Relaxed crystal structures

BaLaSe2 (R-3m), relaxed in r2SCAN:
{"group": "R-3m", "cell": {"a": 4.447, "c": 22.353}, "sites": [["Ba", "3a", 0, 0, 0], ["La", "3b", 0, 0, 0.5], ["Se", "6c", 0, 0, 0.2426]]}

BaLaS2 (R-3m), relaxed in r2SCAN:
{"group": "R-3m", "cell": {"a": 4.293, "c": 21.581}, "sites": [["Ba", "3a", 0, 0, 0], ["La", "3b", 0, 0, 0.5], ["S", "6c", 0, 0, 0.2419]]}

BaCaS2 (R-3m), relaxed in r2SCAN:
{"group": "R-3m", "cell": {"a": 4.275, "c": 21.127}, "sites": [["Ba", "3a", 0, 0, 0], ["Ca", "3b", 0, 0, 0.5], ["S", "6c", 0, 0, 0.2409]]}

BaYS2 (R-3m), relaxed in PBEsol:
{"group": "R-3m", "cell": {"a": 4.046, "c": 21.035}, "sites": [["Ba", "3a", 0, 0, 0], ["Y", "3b", 0, 0, 0.5], ["S", "6c", 0, 0, 0.2372]]}

BaAcS2 (R-3m), relaxed in r2SCAN:
{"group": "R-3m", "cell": {"a": 4.396, "c": 21.794}, "sites": [["Ba", "3a", 0, 0, 0], ["Ac", "3b", 0, 0, 0.5], ["S", "6c", 0, 0, 0.2445]]}

RbThS2 (R-3m), relaxed in r2SCAN:
{"group": "R-3m", "cell": {"a": 4.121, "c": 23.417}, "sites": [["Rb", "3a", 0, 0, 0], ["Th", "3b", 0, 0, 0.5], ["S", "6c", 0, 0, 0.2349]]}

RaAcS2 (R-3m), relaxed in r2SCAN:
{"group": "R-3m", "cell": {"a": 4.439, "c": 22.297}, "sites": [["Ra", "3a", 0, 0, 0], ["Ac", "3b", 0, 0, 0.5], ["S", "6c", 0, 0, 0.2417]]}

RaAcS2 (R-3m), relaxed in PBEsol:
{"group": "R-3m", "cell": {"a": 4.375, "c": 21.974}, "sites": [["Ra", "3a", 0, 0, 0], ["Ac", "3b", 0, 0, 0.5], ["S", "6c", 0, 0, 0.2419]]}

BaScS2 (R-3m), relaxed in r2SCAN:
{"group": "R-3m", "cell": {"a": 3.952, "c": 21.007}, "sites": [["Ba", "3a", 0, 0, 0], ["Sc", "3b", 0, 0, 0.5], ["S", "6c", 0, 0, 0.2327]]}

SrAcS2 (R-3m), relaxed in r2SCAN:
{"group": "R-3m", "cell": {"a": 4.27, "c": 21.199}, "sites": [["Sr", "3a", 0, 0, 0], ["Ac", "3b", 0, 0, 0.5], ["S", "6c", 0, 0, 0.2516]]}

BaThS2 (R-3m), relaxed in r2SCAN:
{"group": "R-3m", "cell": {"a": 4.173, "c": 21.6}, "sites": [["Ba", "3a", 0, 0, 0], ["Th", "3b", 0, 0, 0.5], ["S", "6c", 0, 0, 0.2403]]}

RaAcS2 (Fd-3m), relaxed in r2SCAN:
{"group": "Fd-3m", "origin": 2, "cell": {"a": 12.661}, "sites": [["Ra", "16c", 0, 0, 0], ["Ac", "16d", 0.5, 0.5, 0.5], ["S", "32e", 0.2584, 0.2584, 0.2584]]}

RaAcS2 (I41/amd), relaxed in r2SCAN:
{"group": "I4_1/amd", "origin": 1, "cell": {"a": 6.33, "c": 12.659}, "sites": [["Ac", "4a", 0, 0, 0], ["Ra", "4b", 0, 0, 0.5], ["S", "8e", 0, 0, 0.2401]]}
